Relaxed crystal structures

Bi2Sn2O7 (P41212), relaxed in r2SCAN+rVV10:
{"group": "P4_12_12", "cell": {"a": 7.516, "c": 10.684}, "sites": [["Bi", "8b", 0.248, 0.0265, 0.1415], ["Sn", "8b", 0.2505, -0.0015, 0.6202], ["O", "4a", 0.2676, 0.2676, 0], ["O", "4a", 0.5525, 0.5525, 0], ["O", "4a", 0.9576, 0.9576, 0], ["O", "8b", 0.4498, 0.0388, 0.4906], ["O", "8b", 0.2399, 0.245, 0.7036]]}

Ba2Bi3SbO12 (P-31m), relaxed in r2SCAN+rVV10:
{"group": "P-31m", "cell": {"a": 11.057, "c": 5.73}, "sites": [["Ba", "1a", 0, 0, 0], ["Ba", "3f", 0.5, 0, 0], ["Sb", "2d", "1/3", "2/3", 0.5], ["Bi", "6j", 0.1687, 0.8313, 0.5], ["O", "6k", 0.1949, 0, 0.2906], ["O", "6k", 0.6907, 0, 0.2894], ["O", "12l", 0.1942, 0.5094, 0.3013]]}

Ba2Bi3TaO12 (P-31m), relaxed in r2SCAN+rVV10:
{"group": "P-31m", "cell": {"a": 11.108, "c": 5.674}, "sites": [["Ba", "1a", 0, 0, 0], ["Ba", "3f", 0.5, 0, 0], ["Ta", "2d", "1/3", "2/3", 0.5], ["Bi", "6j", 0.1681, 0.8319, 0.5], ["O", "6k", 0.1933, 0, 0.2895], ["O", "6k", 0.6883, 0, 0.2921], ["O", "12l", 0.1993, 0.5083, 0.2981]]}

CsBiO3 (R-3), relaxed in r2SCAN:
{"group": "R-3", "cell": {"a": 5.799, "c": 20.878}, "sites": [["Cs", "6c", 0, 0, 0.3667], ["Bi", "6c", 0, 0, 0.1651], ["O", "18f", 0.3298, 0.0825, 0.226]]}

BiAsO4 (C2/c), relaxed in r2SCAN:
{"group": "C2/c", "cell": {"a": 11.455, "b": 4.709, "c": 5.248, "beta": 105.24}, "sites": [["As", "4c", 0.25, 0.25, 0], ["Bi", "4e", 0, 0.2396, 0.25], ["O", "8f", 0.1919, 0.0425, 0.6809], ["O", "8f", 0.1004, 0.3915, 0.9479]]}
